Relaxed structures from a DFT study of As on Ga's site near the interface of Al2O3 on As-terminated In0.5Ga0.5As(001)

They can include metastable forms and reference structures, such as a clean host or a free molecule. Learned potentials proposed many of the starting structures, and made any amorphous part.

A periodic cell (Al58As57Ga23H4In24O81), relaxed in r2SCAN:
247
Lattice="11.849 0 0 0 11.7451 0 -0.5169 -0.4714 31.2563" pbc="T T T"
As 0.925 0.754 0.22
As 7.921 2.082 0.238
As 4.124 4.734 0.199
As 8.091 7.748 0.251
As 10.63 4.857 0.384
H 5.243 5.745 0.395
As 0.653 6.526 0.481
As 3.453 9.353 0.629
As 9.564 9.713 0.644
In 11.784 2.777 1.552
In 5.775 8.732 1.556
Ga 2.637 11.466 1.607
In 5.685 2.943 1.682
Ga 8.491 0.017 1.757
Ga 2.607 5.746 1.889
Ga 8.983 5.948 1.852
In 11.672 8.635 1.87
As 4.049 1.334 3.012
As 10.062 1.405 3.092
As 7.355 4.428 3.099
As 4.17 7.211 3.192
As 7.214 10.186 3.231
As 1.4 4.15 3.271
As 1.345 10.166 3.305
As 10.12 7.303 3.498
In 5.629 -0.009 4.633
Ga 8.679 2.852 4.555
Ga 2.727 8.635 4.647
In 11.631 0.012 4.7
Ga 2.704 2.69 4.7
In 5.688 5.713 4.696
In 11.692 5.649 4.756
Ga 8.654 8.771 4.765
As 7.347 1.352 6.079
As 4.128 4.183 6.137
As 7.331 7.182 6.139
As 4.156 10.097 6.113
As 1.562 1.164 6.208
As 10.028 4.211 6.152
As 1.456 7.152 6.168
As 10.061 10.22 6.164
In -0.094 2.706 7.457
In 11.66 8.654 7.545
Ga 8.69 -0.11 7.62
In 5.769 2.779 7.586
Ga 2.811 5.674 7.622
Ga 8.7 5.722 7.601
In 5.777 8.629 7.634
As 3.601 10.777 8.448
As 10.088 1.366 9.022
As 1.373 4.245 9.04
As 7.326 4.27 9.101
As 4.134 7.159 9.084
As 10.06 7.21 9.08
As 7.338 10.172 9.097
As 4.178 1.346 9.168
As 1.376 10.04 9.197
Ga 8.746 2.811 10.505
In 11.621 5.684 10.531
In 11.634 -0.071 10.555
Ga 2.709 2.83 10.553
In 5.708 5.72 10.585
Ga 2.751 8.52 10.637
Ga 8.705 8.704 10.552
In 5.815 -0.122 10.68
As 1.392 1.369 12.025
As 10.078 4.199 12.05
As 7.317 7.216 12.008
As 4.191 10.026 12.008
As 10.106 10.149 12.036
As 7.434 1.413 12.06
As 4.133 4.212 12.062
As 1.349 7.083 12.067
Ga 2.809 -0.186 13.32
Ga 8.662 5.701 13.407
Ga 8.804 -0.038 13.504
Ga 2.685 5.615 13.525
In -0.181 8.636 13.522
In -0.171 2.785 13.617
In 5.811 2.824 13.568
In 5.766 8.622 13.611
As 4.149 1.232 14.795
As 1.43 10.234 14.828
As 4.018 7.09 14.943
As 9.971 7.127 14.881
As 7.434 10.259 14.895
As 7.325 4.412 15.064
As 10.145 1.328 15.172
As 1.392 4.214 15.174
Ga 2.86 8.841 16.273
Ga 8.791 8.765 16.326
In 5.64 -0.215 16.371
Ga 2.791 2.49 16.431
Ga 8.701 2.92 16.475
In 11.53 5.776 16.492
In -0.075 -0.248 16.64
In 5.527 5.705 16.594
As 0.766 7.959 17.509
As 6.591 7.963 17.512
H 8.43 0.319 17.744
As 2.142 0.55 17.803
As 7.322 1.356 17.773
As 4.566 3.496 17.769
As 10.651 9.445 17.938
As 4.673 9.591 17.86
As 9.982 4.508 18.245
H 1.092 7.665 18.96
Al 3.007 3.965 19.435
O 9.621 -0.237 19.736
O 1.405 4.678 19.741
O 6.879 5.904 19.822
Al -0.166 3.759 19.857
Al 6.922 7.857 19.905
O 0.003 1.972 19.955
Al 8.634 5.718 19.969
Al 1.578 1.069 20.083
Al 7.471 1.757 20.199
O 6.947 9.632 20.178
O 4.539 0.374 20.308
O 8.775 7.494 20.395
Al 10.411 1.06 20.496
O 9.142 2.344 20.517
O 3.821 5.18 20.549
Al 8.344 10.68 20.51
O 2.744 2.512 20.643
Al 5.641 10.842 20.628
Al 4.504 1.989 20.745
O 6.107 2.814 20.702
Al 5.475 5.762 20.872
O 7.143 0.179 20.958
Al 2.13 5.859 21.031
O 5.457 7.531 21.08
O 1.145 -0.101 21.288
O 2.637 7.536 21.399
O 11.149 3.879 21.583
O 8.743 4.97 21.599
O 0.387 6.407 21.589
Al 9.854 8.255 21.651
O -0.299 8.909 21.838
O 9.135 9.879 21.874
Al 9.341 3.336 22.012
Al 4.145 8.335 22.003
O 4.74 10.052 22.008
O 10.504 0.752 22.275
O 6.24 5.146 22.4
Al 1.085 7.868 22.383
Al 0.657 10.417 22.371
O 4.416 2.675 22.486
Al 6.181 3.345 22.455
O 1.989 4.78 22.49
O 7.798 2.564 22.637
Al 0.187 5.006 22.621
Al 2.715 3.215 22.738
Al 7.927 5.913 22.915
O 9.295 7.174 22.98
O 1.94 9.41 23.028
Al 9.739 10.859 23.217
Al 11.415 1.856 23.334
O 1.242 2.437 23.3
Al 4.796 10.99 23.573
O 5.893 0.759 23.737
O 10.103 3.013 23.671
O 4.108 7.73 23.708
O 11.414 10.739 23.818
O 8.475 0.035 24.004
Al 7.475 1.493 24.009
O 3.535 0.527 24.108
O 1.238 7.306 24.08
O 7.096 7.08 24.213
O 6.118 3.162 24.304
O 11.445 5.183 24.308
Al 4.638 1.952 24.427
O 8.313 4.867 24.379
O 6.139 10.02 24.363
O 9.061 9.452 24.523
O 3.227 3.31 24.606
Al 8.815 7.73 24.614
Al 2.587 8.576 24.557
Al 5.401 7.196 24.774
O 3.771 9.979 24.842
Al 9.96 4.307 24.898
O -0.029 1.408 25.011
Al 7.719 10.461 24.956
Al 6.683 4.632 25.105
Al 1.527 2.401 25.203
O 5.123 5.491 25.258
Al 0.824 6.085 25.313
Al -0.13 -0.279 25.399
Al 3.023 -0.287 25.664
O 7.898 1.671 25.803
Al 3.61 4.624 25.8
O 2.485 5.91 25.929
O 9.575 6.971 25.948
O 1.36 10.747 25.93
Al 5.323 9.858 25.985
O 0.981 3.701 26.227
O 2.46 1.312 26.274
O 4.942 1.978 26.252
O 5.334 8.099 26.306
O 2.241 8.443 26.314
O 9.86 3.462 26.444
O 10.317 0.043 26.479
Al 9.527 1.672 26.6
O 7.112 10.267 26.591
O 6.819 4.094 26.75
Al 6.556 2.33 26.763
O 0.303 6.711 26.894
O 4.417 11.12 26.872
Al 10.593 7.551 27.231
O 11.149 9.251 27.255
Al 1.143 9.559 27.336
O 3.514 3.862 27.442
Al 3.5 2.042 27.531
Al 2.151 6.984 27.469
Al 1.105 3.666 27.968
Al 5.212 7.624 28.041
Al 10.626 10.823 27.988
O 3.841 6.531 28.239
Al 9.694 3.712 28.302
Al 6.757 4.848 28.345
Al 7.69 10.024 28.256
O 9.38 1.937 28.37
O 6.899 2.022 28.426
O 6.593 6.584 28.414
O 8.403 8.469 28.365
O 0.468 11.13 28.367
O 1.851 2.138 28.607
Al 4.75 11.223 28.64
O 11.356 4.11 28.674
O 1.686 5.302 28.688
O 1.775 8.446 28.654
O 9.05 11.119 28.717
O 8.465 4.917 28.754
O 10.341 6.762 28.821
O 4.704 9.162 28.773
O 4.453 1.343 28.893
Al 3.62 4.897 28.97
O 6.544 11.174 29.01
Al 8.44 6.864 29.088
Al 7.999 0.81 29.211
O 5.423 4.1 29.211
O 2.975 11.041 29.177
Al 1.552 0.464 29.345
Al -0.086 5.74 29.339
Al 3.06 9.277 29.579
Al 5.668 2.358 29.7
H 9.462 9.46 30.472

A periodic cell (Al58As57Ga23H4In24O81), relaxed in r2SCAN:
247
Lattice="11.849 0 0 0 11.7451 0 -0.5169 -0.4714 31.2563" pbc="T T T"
As 0.939 0.747 0.224
As 7.962 2.087 0.234
As 4.148 4.73 0.196
As 8.128 7.743 0.248
As 10.654 4.841 0.39
H 5.261 5.75 0.38
As 0.666 6.525 0.466
As 3.49 9.372 0.638
As 9.618 9.704 0.611
In 11.815 2.77 1.56
In 5.813 8.731 1.559
Ga 2.671 11.491 1.598
Ga 8.562 0.021 1.721
In 5.736 2.956 1.674
Ga 2.63 5.766 1.865
Ga 9.015 5.943 1.857
In 11.682 8.61 1.885
As 4.129 1.317 3.007
As 10.109 1.393 3.12
As 7.401 4.421 3.117
As 4.196 7.203 3.187
As 7.326 10.166 3.181
As 1.419 4.183 3.255
As 1.402 10.134 3.286
As 10.141 7.28 3.524
Ga 2.863 2.813 4.607
Ga 8.702 2.83 4.591
In 5.73 11.656 4.589
In 5.727 5.725 4.699
Ga 2.748 8.6 4.669
In 11.562 11.554 4.671
In 11.724 5.65 4.802
Ga 8.678 8.749 4.799
As 1.376 1.399 6.031
As 7.335 1.368 6.094
As 4.185 10.091 6.083
As 4.187 4.211 6.176
As 10.033 4.22 6.178
As 1.429 7.191 6.21
As 7.278 7.241 6.182
As 10.064 10.146 6.264
As 3.567 0.633 6.842
Ga 8.687 -0.079 7.604
Ga 2.811 5.709 7.6
Ga 8.694 5.772 7.614
In 5.822 2.822 7.695
In 11.642 2.769 7.682
In 5.708 8.666 7.733
In -0.094 8.722 7.767
As 1.599 10.232 9.021
As 10.074 1.269 9.127
As 1.404 4.282 9.078
As 7.378 4.323 9.138
As 4.092 7.16 9.124
As 10.054 7.212 9.097
As 7.351 10.174 9.095
As 4.167 1.335 9.167
Ga 8.732 2.79 10.543
Ga 2.644 8.631 10.535
In -0.125 11.465 10.514
Ga 2.702 2.808 10.577
In 5.688 5.724 10.606
In 11.601 5.695 10.572
Ga 8.693 8.688 10.582
In 5.747 11.522 10.647
As 1.341 1.339 12.001
As 7.34 1.387 12.021
As 1.345 7.134 12.043
As 7.29 7.217 12.03
As 4.134 9.996 12.011
As 4.11 4.214 12.074
As 10.066 4.185 12.074
As 10.07 10.151 12.057
Ga 2.782 -0.17 13.311
Ga 8.644 5.696 13.417
Ga 8.745 -0.039 13.484
Ga 2.653 5.642 13.509
In -0.21 8.632 13.526
In -0.177 2.761 13.621
In 5.779 2.817 13.575
In 5.729 8.625 13.62
As 4.123 1.225 14.805
As 1.412 10.234 14.827
As 9.951 7.12 14.892
As 7.402 10.256 14.9
As 3.991 7.088 14.956
As 7.304 4.402 15.066
As 10.107 1.317 15.157
As 1.376 4.217 15.164
Ga 2.833 8.843 16.284
Ga 8.768 8.764 16.327
In 5.614 -0.223 16.378
Ga 2.769 2.495 16.429
Ga 8.685 2.912 16.471
In 11.516 5.768 16.492
In 5.509 5.7 16.596
In -0.104 11.491 16.629
As 0.741 7.957 17.515
As 6.569 7.961 17.517
H 8.411 0.311 17.74
As 2.109 0.559 17.802
As 7.306 1.35 17.771
As 4.551 3.487 17.775
As 10.626 9.445 17.942
As 4.652 9.587 17.876
As 9.972 4.5 18.248
H 1.064 7.663 18.967
Al 2.997 3.963 19.441
O 9.605 -0.236 19.741
O 1.397 4.676 19.749
O 6.872 5.9 19.826
Al -0.176 3.756 19.86
Al 6.914 7.852 19.908
O -0.005 1.97 19.969
Al 8.627 5.713 19.969
Al 1.569 1.065 20.09
Al 7.465 1.751 20.193
O 6.937 9.626 20.183
O 4.522 0.373 20.31
O 8.767 7.489 20.399
Al 10.401 1.057 20.499
O 9.133 2.341 20.522
Al 8.331 10.676 20.515
O 3.814 5.176 20.557
Al 5.624 10.836 20.617
Al 4.502 1.991 20.74
O 2.734 2.513 20.664
O 6.106 2.813 20.703
Al 5.469 5.757 20.877
O 7.127 0.175 20.956
Al 2.123 5.856 21.038
O 5.451 7.525 21.087
O 1.144 -0.106 21.296
O 2.629 7.532 21.407
O 11.142 3.877 21.589
O 8.737 4.966 21.6
O 0.38 6.404 21.597
Al 9.848 8.252 21.651
O -0.305 8.905 21.846
O 9.129 9.876 21.877
Al 9.335 3.333 22.014
Al 4.14 8.331 22.006
O 4.731 10.049 22.008
O 10.499 0.745 22.279
O 6.237 5.142 22.406
Al 1.078 7.862 22.393
Al 0.655 10.412 22.375
O 4.418 2.669 22.488
Al 6.18 3.34 22.457
O 1.983 4.773 22.495
O 7.795 2.561 22.644
Al 0.183 5 22.625
Al 2.71 3.202 22.718
Al 7.925 5.911 22.913
O 9.293 7.17 22.981
O 1.934 9.405 23.038
Al 9.739 10.858 23.215
Al 11.412 1.852 23.335
O 1.24 2.428 23.3
Al 4.795 10.986 23.571
O 5.892 0.752 23.745
O 10.1 3.006 23.674
O 4.105 7.727 23.712
O 11.413 10.739 23.822
O 8.473 0.028 24.006
Al 7.475 1.486 24.009
O 3.533 0.523 24.107
O 1.236 7.298 24.091
O 7.096 7.075 24.217
O 6.115 3.159 24.308
O 11.443 5.176 24.312
Al 4.636 1.95 24.423
O 8.313 4.865 24.377
O 6.136 10.011 24.361
O 9.062 9.446 24.527
O 3.225 3.305 24.603
Al 8.816 7.724 24.615
Al 2.586 8.57 24.561
Al 5.401 7.194 24.774
O 3.77 9.976 24.845
Al 9.957 4.304 24.895
O -0.033 1.411 25.017
Al 7.717 10.453 24.953
Al 6.682 4.632 25.099
Al 1.531 2.402 25.198
O 5.123 5.489 25.258
Al 0.828 6.068 25.321
Al -0.127 -0.279 25.4
Al 3.022 -0.289 25.663
O 7.904 1.67 25.801
Al 3.611 4.619 25.795
O 2.493 5.91 25.934
O 9.579 6.966 25.947
O 1.36 10.747 25.935
Al 5.321 9.856 25.983
O 0.989 3.707 26.223
O 2.459 1.312 26.274
O 4.943 1.974 26.253
O 5.335 8.097 26.308
O 2.243 8.442 26.32
O 9.864 3.461 26.442
O 10.319 0.036 26.479
Al 9.535 1.669 26.591
O 7.11 10.267 26.59
O 6.824 4.093 26.745
Al 6.56 2.33 26.755
O 0.308 6.7 26.906
O 4.417 11.119 26.872
Al 10.598 7.547 27.227
O 11.154 9.246 27.256
Al 1.147 9.557 27.34
O 3.519 3.858 27.44
Al 3.507 2.038 27.526
Al 2.161 6.984 27.469
Al 1.113 3.663 27.965
Al 5.219 7.623 28.041
Al 10.627 10.818 27.985
O 3.848 6.531 28.243
Al 9.701 3.71 28.295
Al 6.765 4.846 28.339
Al 7.69 10.024 28.254
O 9.388 1.933 28.364
O 6.905 2.022 28.421
O 6.599 6.581 28.414
O 8.4 8.469 28.363
O 0.467 11.127 28.374
O 1.854 2.135 28.606
Al 4.755 11.222 28.638
O 11.362 4.112 28.669
O 1.697 5.295 28.69
O 1.781 8.444 28.66
O 9.053 11.115 28.717
O 8.472 4.912 28.752
O 10.343 6.763 28.819
O 4.711 9.161 28.775
O 4.457 1.342 28.894
Al 3.629 4.894 28.965
O 6.548 11.178 29.011
Al 8.445 6.862 29.083
Al 8.011 0.811 29.201
O 5.432 4.098 29.206
O 2.978 11.039 29.176
Al 1.555 0.462 29.341
Al -0.074 5.747 29.318
Al 3.068 9.277 29.581
Al 5.676 2.357 29.693
H 9.563 9.397 30.445

A periodic cell (Al58As57Ga23H4In24O81, charge +1, net moment 1 μB), relaxed in r2SCAN:
247
Lattice="11.849 0 0 0 11.7451 0 -0.5169 -0.4714 31.2563" pbc="T T T"
As 0.932 0.731 0.218
As 7.947 2.065 0.24
As 4.136 4.706 0.199
As 8.113 7.727 0.259
As 10.637 4.824 0.4
H 5.237 5.736 0.401
As 0.66 6.487 0.479
As 3.469 9.346 0.632
As 9.59 9.692 0.639
In 11.8 2.746 1.55
In 5.796 8.711 1.539
Ga 2.654 11.464 1.585
Ga 8.506 -0.003 1.731
In 5.732 2.95 1.658
Ga 2.613 5.706 1.884
Ga 9.005 5.934 1.863
In 11.69 8.599 1.86
As 4.114 1.309 2.993
As 10.072 1.382 3.096
As 7.385 4.414 3.114
As 4.183 7.176 3.17
As 7.241 10.164 3.211
As 1.405 4.11 3.293
As 1.392 10.126 3.286
As 10.138 7.289 3.512
In 5.67 -0.051 4.622
Ga 2.885 2.747 4.638
Ga 8.691 2.83 4.567
Ga 2.773 8.601 4.639
In 11.553 11.585 4.631
In 5.715 5.715 4.688
In 11.71 5.639 4.77
Ga 8.644 8.746 4.761
As 1.374 1.337 6.067
As 7.332 1.359 6.084
As 4.164 10.093 6.105
As 4.172 4.2 6.169
As 10.018 4.225 6.156
As 1.454 7.168 6.169
As 7.283 7.225 6.161
As 10.028 10.176 6.205
Ga 8.671 -0.09 7.609
In 5.788 2.786 7.637
In 11.656 2.792 7.621
Ga 2.796 5.691 7.609
Ga 8.674 5.752 7.599
In 11.652 8.638 7.59
As 2.77 11.589 7.635
In 5.741 8.677 7.687
As 10.054 1.331 9.074
As 1.408 4.268 9.077
As 7.336 4.296 9.112
As 4.136 7.156 9.079
As 10.044 7.2 9.093
As 1.387 10.086 9.15
As 7.345 10.182 9.098
As 4.194 1.343 9.185
Ga 8.725 2.823 10.535
In 11.638 -0.102 10.583
Ga 2.75 2.833 10.58
In 5.711 5.731 10.604
In 11.622 5.702 10.56
Ga 2.809 8.581 10.586
Ga 8.7 8.702 10.571
In 5.792 11.576 10.666
As 1.386 1.384 12.018
As 7.38 1.415 12.041
As 1.361 7.162 12.018
As 7.311 7.229 12.022
As 4.183 10.039 12.021
As 4.132 4.241 12.081
As 10.078 4.205 12.06
As 10.082 10.155 12.053
Ga 2.793 -0.162 13.327
Ga 8.662 5.71 13.42
Ga 8.772 -0.018 13.502
Ga 2.673 5.668 13.507
In -0.185 8.652 13.53
In -0.173 2.794 13.632
In 5.802 2.84 13.586
In 5.763 8.631 13.633
As 4.142 1.242 14.798
As 1.424 10.251 14.83
As 4.006 7.11 14.947
As 9.973 7.138 14.883
As 7.42 10.277 14.903
As 7.324 4.424 15.069
As 10.127 1.338 15.165
As 1.389 4.25 15.155
Ga 8.785 8.78 16.327
Ga 2.852 8.861 16.283
In 5.628 -0.2 16.389
Ga 2.785 2.519 16.42
Ga 8.7 2.933 16.487
In 11.527 5.786 16.5
In -0.089 -0.233 16.639
In 5.518 5.718 16.596
As 0.761 7.973 17.509
As 6.586 7.973 17.511
H 8.423 0.327 17.742
As 2.13 0.577 17.788
As 7.318 1.367 17.778
As 4.564 3.51 17.755
As 10.644 9.46 17.938
As 4.667 9.597 17.865
As 9.986 4.508 18.245
H 1.089 7.687 18.96
Al 3.012 3.962 19.439
O 9.615 -0.236 19.733
O 1.409 4.673 19.744
O 6.878 5.904 19.819
Al -0.161 3.755 19.861
Al 6.922 7.855 19.908
O 0.004 1.969 19.957
Al 8.632 5.717 19.97
Al 1.579 1.067 20.082
Al 7.47 1.757 20.209
O 6.946 9.63 20.177
O 4.536 0.364 20.305
O 8.776 7.492 20.394
Al 10.41 1.058 20.495
O 9.143 2.344 20.515
Al 8.343 10.677 20.512
O 2.75 2.506 20.642
O 3.825 5.173 20.554
Al 5.642 10.838 20.634
O 6.097 2.809 20.704
Al 4.503 1.973 20.764
Al 5.477 5.759 20.875
O 7.142 0.176 20.962
Al 2.133 5.852 21.037
O 5.459 7.528 21.082
O 1.152 -0.11 21.281
O 2.639 7.529 21.403
O 11.15 3.876 21.585
O 8.744 4.967 21.598
O 0.389 6.401 21.593
Al 9.856 8.25 21.653
O -0.296 8.904 21.838
O 9.137 9.875 21.873
Al 9.343 3.333 22.011
Al 4.147 8.329 22.007
O 4.742 10.046 22.013
O 10.506 0.747 22.273
O 6.243 5.142 22.403
Al 1.087 7.861 22.387
Al 0.663 10.411 22.367
O 4.416 2.664 22.497
Al 6.181 3.342 22.458
O 1.99 4.772 22.495
O 7.798 2.558 22.632
Al 0.188 5.001 22.625
Al 2.715 3.208 22.746
Al 7.93 5.91 22.916
O 9.299 7.168 22.982
O 1.943 9.404 23.031
Al 9.745 10.854 23.214
Al 11.415 1.848 23.336
O 1.244 2.424 23.306
Al 4.801 10.982 23.577
O 5.897 0.751 23.738
O 10.104 3.006 23.67
O 4.111 7.723 23.712
O 11.421 10.738 23.814
O 8.481 0.028 24.004
Al 7.481 1.485 24.004
O 3.54 0.518 24.113
O 1.24 7.299 24.088
O 7.101 7.073 24.218
O 6.123 3.155 24.307
O -0.399 5.174 24.313
Al 4.643 1.944 24.427
O 8.318 4.861 24.378
O 6.144 10.013 24.366
O 9.069 9.445 24.524
O 3.229 3.301 24.612
Al 8.821 7.723 24.617
Al 2.591 8.569 24.558
Al 5.406 7.191 24.776
O 3.776 9.971 24.847
Al 9.963 4.301 24.895
O -0.036 1.406 25.019
Al 7.726 10.453 24.956
Al 6.688 4.629 25.103
Al 1.529 2.392 25.208
O 5.127 5.485 25.261
Al 0.829 6.076 25.319
Al -0.125 -0.287 25.396
Al 3.026 -0.296 25.666
O 7.908 1.665 25.8
Al 3.616 4.617 25.799
O 2.49 5.901 25.936
O 1.362 10.74 25.934
O 9.58 6.966 25.953
Al 5.329 9.851 25.986
O 0.986 3.69 26.236
O 2.462 1.303 26.279
O 4.95 1.965 26.254
O 5.34 8.092 26.311
O 2.245 8.436 26.317
O 9.867 3.457 26.441
O 10.322 0.027 26.479
Al 9.542 1.662 26.587
O 7.12 10.259 26.594
O 6.826 4.088 26.75
Al 6.566 2.324 26.756
O 0.311 6.694 26.912
O 4.42 11.11 26.877
Al 10.601 7.542 27.233
O 11.157 9.24 27.261
Al 1.148 9.55 27.337
O 3.527 3.852 27.442
Al 3.512 2.033 27.525
Al 2.165 6.98 27.467
Al 1.11 3.65 27.974
Al 5.223 7.616 28.042
Al 10.633 10.813 27.986
O 3.849 6.524 28.245
Al 9.7 3.703 28.289
Al 6.765 4.838 28.344
Al 7.696 10.017 28.257
O 9.389 1.926 28.362
O 6.908 2.022 28.425
O 6.602 6.574 28.42
O 8.404 8.462 28.38
O 0.473 11.121 28.374
O 1.859 2.127 28.615
Al 4.76 11.215 28.641
O 11.359 4.102 28.68
O 1.699 5.283 28.697
O 1.784 8.437 28.659
O 9.059 11.108 28.724
O 8.473 4.905 28.759
O 10.347 6.755 28.827
O 4.716 9.153 28.783
O 4.459 1.335 28.895
Al 3.628 4.886 28.963
O 6.555 11.175 29.011
Al 8.446 6.85 29.081
Al 8.012 0.804 29.194
O 5.431 4.095 29.218
O 2.985 11.033 29.187
Al 1.562 0.454 29.338
Al -0.069 5.737 29.316
Al 3.07 9.269 29.577
Al 5.674 2.35 29.69
H 9.483 9.431 30.464

A periodic cell (Al58As57Ga23H4In24O81, charge +2), relaxed in r2SCAN:
247
Lattice="11.849 0 0 0 11.7451 0 -0.5169 -0.4714 31.2563" pbc="T T T"
As 0.93 0.733 0.217
As 7.962 2.068 0.245
As 4.146 4.742 0.221
As 8.108 7.732 0.266
As 10.636 4.831 0.411
H 5.243 5.777 0.419
As 0.662 6.484 0.482
As 3.465 9.345 0.634
As 9.581 9.699 0.65
In 11.805 2.751 1.541
In 5.797 8.723 1.526
In 5.745 2.977 1.639
Ga 2.659 11.472 1.57
Ga 8.504 0.006 1.741
In 11.69 8.601 1.844
Ga 2.612 5.719 1.908
Ga 9.005 5.946 1.868
As 4.126 1.328 2.972
As 10.086 1.393 3.108
As 7.389 4.426 3.117
As 4.181 7.214 3.194
As 7.226 10.17 3.223
As 1.402 4.097 3.313
As 1.388 10.138 3.271
As 10.139 7.305 3.512
In 5.679 -0.004 4.608
Ga 2.929 2.757 4.63
Ga 8.701 2.848 4.559
Ga 2.74 8.627 4.648
In 11.553 11.57 4.632
In 5.719 5.734 4.679
In 11.708 5.651 4.762
Ga 8.638 8.755 4.754
As 1.423 1.307 6.105
As 7.35 1.375 6.077
As 4.141 10.167 6.135
As 4.178 4.223 6.166
As 10.027 4.232 6.154
As 1.449 7.176 6.17
As 7.275 7.244 6.158
As 10.015 10.183 6.204
Ga 8.667 -0.08 7.606
In 5.798 2.8 7.605
In 11.651 2.797 7.64
Ga 2.794 5.703 7.604
Ga 8.669 5.76 7.592
In 11.635 8.639 7.568
As 2.76 11.596 7.627
In 5.741 8.692 7.701
As 4.16 1.313 9.109
As 10.039 1.34 9.072
As 1.401 4.285 9.067
As 7.325 4.304 9.108
As 4.134 7.165 9.069
As 10.041 7.206 9.092
As 1.386 10.13 9.104
As 7.352 10.19 9.094
Ga 8.714 2.835 10.532
In 11.623 -0.076 10.586
Ga 2.712 2.828 10.558
In 5.706 5.742 10.604
In 11.612 5.707 10.563
Ga 2.827 8.599 10.572
Ga 8.695 8.704 10.571
In 5.78 11.563 10.652
As 1.379 1.388 12.017
As 7.357 1.426 12.017
As 4.128 4.224 12.045
As 1.355 7.187 11.989
As 7.309 7.234 12.017
As 4.178 10.046 12.018
As 10.081 10.153 12.04
As 10.069 4.208 12.053
Ga 2.789 -0.156 13.328
Ga 8.657 5.712 13.418
Ga 8.758 -0.013 13.485
Ga 2.668 5.671 13.475
In -0.189 8.654 13.53
In -0.185 2.803 13.635
In 5.794 2.846 13.587
In 5.764 8.634 13.636
As 4.138 1.247 14.791
As 1.416 10.258 14.817
As 4.002 7.107 14.919
As 9.968 7.14 14.874
As 7.415 10.287 14.894
As 1.384 4.265 15.133
As 7.319 4.429 15.061
As 10.111 1.34 15.15
Ga 8.778 8.784 16.318
Ga 2.847 8.861 16.259
In 5.621 -0.19 16.393
Ga 2.779 2.533 16.408
Ga 8.691 2.937 16.491
In 11.521 5.791 16.499
In -0.101 -0.228 16.631
In 5.508 5.725 16.587
As 0.759 7.98 17.492
As 6.583 7.975 17.498
H 8.418 0.331 17.741
As 4.56 3.524 17.733
As 2.12 0.585 17.766
As 7.312 1.37 17.783
As 4.655 9.59 17.841
As 10.638 9.463 17.925
As 9.986 4.507 18.238
H 1.094 7.702 18.943
Al 3.016 3.962 19.435
O 9.619 -0.234 19.726
O 1.412 4.674 19.741
O 6.875 5.91 19.81
O 0.005 1.97 19.949
Al -0.157 3.755 19.86
Al 6.92 7.86 19.903
Al 8.629 5.722 19.967
Al 1.579 1.067 20.069
Al 7.466 1.761 20.221
O 6.944 9.638 20.165
O 4.545 0.356 20.297
O 8.775 7.497 20.388
Al 10.41 1.06 20.491
O 9.142 2.348 20.51
O 3.826 5.172 20.55
Al 8.348 10.678 20.507
O 2.758 2.496 20.608
O 6.083 2.806 20.706
Al 5.654 10.843 20.655
Al 4.495 1.959 20.778
Al 5.476 5.764 20.871
O 7.151 0.177 20.973
Al 2.135 5.851 21.036
O 5.458 7.533 21.077
O 1.157 -0.112 21.268
O 2.64 7.527 21.405
O 11.151 3.878 21.583
O 8.741 4.97 21.592
O 0.39 6.402 21.591
Al 9.857 8.25 21.651
O -0.295 8.904 21.836
O 9.138 9.875 21.869
Al 9.342 3.336 22.007
Al 4.146 8.331 22.009
O 4.747 10.047 22.02
O 10.508 0.751 22.268
O 6.241 5.145 22.398
Al 1.087 7.861 22.388
Al 0.668 10.413 22.359
O 4.404 2.662 22.502
Al 6.175 3.346 22.459
O 1.988 4.773 22.497
O 7.793 2.561 22.624
Al 0.186 5.004 22.624
Al 2.716 3.22 22.782
Al 7.929 5.912 22.914
O 9.299 7.168 22.98
O 1.946 9.405 23.03
Al 9.747 10.853 23.209
Al 11.413 1.851 23.337
O 1.246 2.422 23.319
Al 4.802 10.983 23.584
O 5.899 0.754 23.735
O 10.1 3.009 23.667
O 4.112 7.725 23.714
O 11.425 10.743 23.808
O 8.485 0.028 24.002
Al 7.485 1.484 23.997
O 3.543 0.519 24.12
O 1.239 7.301 24.092
O 7.103 7.074 24.22
O 6.119 3.16 24.307
O -0.396 5.174 24.316
Al 4.646 1.943 24.432
O 8.317 4.863 24.376
O 6.146 10.017 24.372
O 9.073 9.445 24.523
O 3.23 3.305 24.625
Al 8.824 7.723 24.615
Al 2.592 8.571 24.557
Al 5.408 7.195 24.778
Al 9.961 4.304 24.891
O 3.777 9.971 24.852
O -0.05 1.412 25.027
Al 7.731 10.454 24.959
Al 6.688 4.633 25.104
Al 1.52 2.39 25.22
O 5.128 5.49 25.266
Al 0.829 6.077 25.323
Al -0.127 -0.287 25.392
Al 3.026 -0.297 25.67
O 7.914 1.669 25.794
Al 3.62 4.622 25.808
O 2.49 5.903 25.943
O 1.36 10.743 25.936
O 9.583 6.967 25.955
Al 5.332 9.853 25.99
O 0.987 3.69 26.248
O 2.461 1.303 26.286
O 4.955 1.962 26.258
O 5.343 8.095 26.317
O 2.244 8.438 26.318
O 9.87 3.461 26.438
O 10.32 0.02 26.478
Al 9.552 1.663 26.576
O 7.124 10.264 26.598
Al 6.573 2.325 26.751
O 6.826 4.09 26.752
O 0.314 6.687 26.927
O 4.42 11.108 26.885
Al 10.603 7.541 27.235
O 11.159 9.238 27.265
Al 1.148 9.551 27.337
O 3.537 3.853 27.448
Al 3.518 2.034 27.526
Al 2.172 6.987 27.464
Al 1.108 3.644 27.984
Al 5.227 7.617 28.046
Al 10.635 10.812 27.985
Al 9.701 3.704 28.279
Al 6.764 4.834 28.348
O 3.85 6.527 28.251
Al 7.698 10.02 28.26
O 9.394 1.925 28.354
O 6.915 2.027 28.424
O 6.604 6.571 28.429
O 8.399 8.464 28.392
O 0.475 11.119 28.38
O 1.865 2.127 28.624
Al 4.764 11.216 28.645
O 11.357 4.103 28.688
O 1.705 5.271 28.712
O 1.786 8.438 28.661
O 9.065 11.107 28.731
O 8.474 4.902 28.765
O 10.346 6.757 28.833
O 4.722 9.153 28.794
O 4.463 1.336 28.901
Al 3.626 4.889 28.965
O 6.56 11.181 29.017
Al 8.445 6.847 29.077
Al 8.023 0.807 29.186
O 5.431 4.093 29.232
O 2.99 11.034 29.199
Al 1.566 0.453 29.335
Al -0.063 5.742 29.303
Al 3.073 9.269 29.575
Al 5.682 2.348 29.683
H 9.45 9.458 30.472
